Relaxed structures: Bi2Te3 on BiOBr

In the stack, the two sheets are strained by up to about 3% to share a cell.

The stack (Bi46Br24O24Te33), relaxed in r2SCAN+rVV10:
127
Lattice="11.6293 0 0 0.4106 15.6705 0 0 0 30.8463" pbc="T T F"
Br 1.939 0.001 6.996
Br 5.815 0 6.996
Br 9.691 0.001 6.997
Br 2.041 3.918 6.996
Br 5.917 3.917 6.996
Br 9.794 3.917 6.996
Br 2.143 7.835 6.996
Br 6.019 7.835 6.996
Br 9.896 7.834 6.996
Br 2.247 11.753 6.996
Br 6.122 11.753 6.996
Br 9.999 11.753 6.996
Bi 0.053 1.959 8.592
Bi 3.928 1.96 8.593
Bi 7.803 1.96 8.592
Bi 0.155 5.876 8.592
Bi 4.031 5.875 8.593
Bi 7.905 5.876 8.592
Bi 0.257 9.794 8.591
Bi 4.134 9.793 8.591
Bi 8.009 9.793 8.592
Bi 0.36 13.712 8.592
Bi 4.236 13.713 8.591
Bi 8.112 13.712 8.591
O 0 0.003 9.84
O 3.88 0.002 9.842
O 7.753 0 9.843
O 0.102 3.919 9.844
O 3.978 3.918 9.843
O 7.857 3.916 9.844
O 0.206 7.834 9.842
O 4.079 7.835 9.843
O 7.956 7.832 9.84
O 9.947 9.792 9.85
O 0.31 11.754 9.838
O 4.185 11.753 9.842
O 8.058 11.752 9.84
O 1.992 1.962 9.854
O 5.867 1.958 9.856
O 9.743 1.96 9.856
O 2.093 5.878 9.857
O 5.967 5.875 9.854
O 9.844 5.874 9.855
O 2.196 9.794 9.855
O 6.069 9.794 9.855
O 2.301 13.713 9.852
O 6.174 13.712 9.856
O 10.05 13.713 9.851
Bi 1.939 0.002 11.106
Bi 5.812 0.002 11.106
Bi 9.689 0.002 11.101
Bi 2.042 3.917 11.109
Bi 5.916 3.918 11.112
Bi 9.793 3.918 11.104
Bi 2.146 7.833 11.104
Bi 6.02 7.834 11.108
Bi 9.897 7.833 11.102
Bi 2.248 11.752 11.1
Bi 6.122 11.753 11.102
Bi 9.998 11.753 11.099
Br 0.069 1.957 12.699
Br 3.936 1.968 12.706
Br 7.807 1.954 12.718
Br 4.028 5.872 12.715
Br 7.89 5.871 12.698
Br 11.776 5.883 12.715
Br 4.128 9.794 12.717
Br 8.002 9.775 12.674
Br 11.87 9.81 12.677
Br 0.371 13.719 12.66
Br 4.239 13.725 12.708
Br 8.125 13.693 12.696
Te 2.785 0.608 16.282
Te 10.22 2.041 16.293
Te 6.04 3.471 16.271
Te 1.852 4.883 16.279
Te 9.298 6.322 16.292
Te 5.105 7.742 16.277
Te 0.917 9.153 16.308
Te 8.351 10.605 16.309
Te 4.152 12.01 16.289
Te 11.578 13.43 16.321
Te 7.389 14.875 16.293
Bi 0.312 0.17 18.016
Bi 7.746 1.595 18.007
Bi 3.558 3.019 17.999
Bi 10.996 4.441 18.009
Bi 6.801 5.865 18.001
Bi 2.615 7.288 18.01
Bi 10.051 8.711 18.02
Bi 5.855 10.137 18.009
Bi 1.67 11.561 18.023
Bi 9.1 12.988 18.025
Bi 4.911 14.414 18.006
Te 5.266 1.118 20.073
Te 1.08 2.545 20.068
Te 8.517 3.971 20.071
Te 4.328 5.388 20.067
Te 11.764 6.817 20.065
Te 7.57 8.241 20.068
Te 3.38 9.664 20.067
Te 10.815 11.094 20.071
Te 6.618 12.516 20.074
Te 2.43 13.942 20.07
Te 9.868 15.372 20.076
Bi 2.791 0.648 22.129
Bi 10.226 2.071 22.129
Bi 6.034 3.496 22.126
Bi 1.844 4.919 22.131
Bi 9.279 6.344 22.129
Bi 5.09 7.771 22.13
Bi 0.899 9.196 22.133
Bi 8.335 10.621 22.13
Bi 4.147 12.048 22.13
Bi 11.583 13.472 22.131
Bi 7.391 14.894 22.127
Te 0.304 0.198 23.847
Te 7.742 1.623 23.846
Te 3.55 3.047 23.847
Te 10.99 4.474 23.846
Te 6.797 5.897 23.846
Te 2.606 7.32 23.846
Te 10.044 8.747 23.845
Te 5.85 10.169 23.846
Te 1.659 11.594 23.846
Te 9.097 13.018 23.846
Te 4.904 14.442 23.847
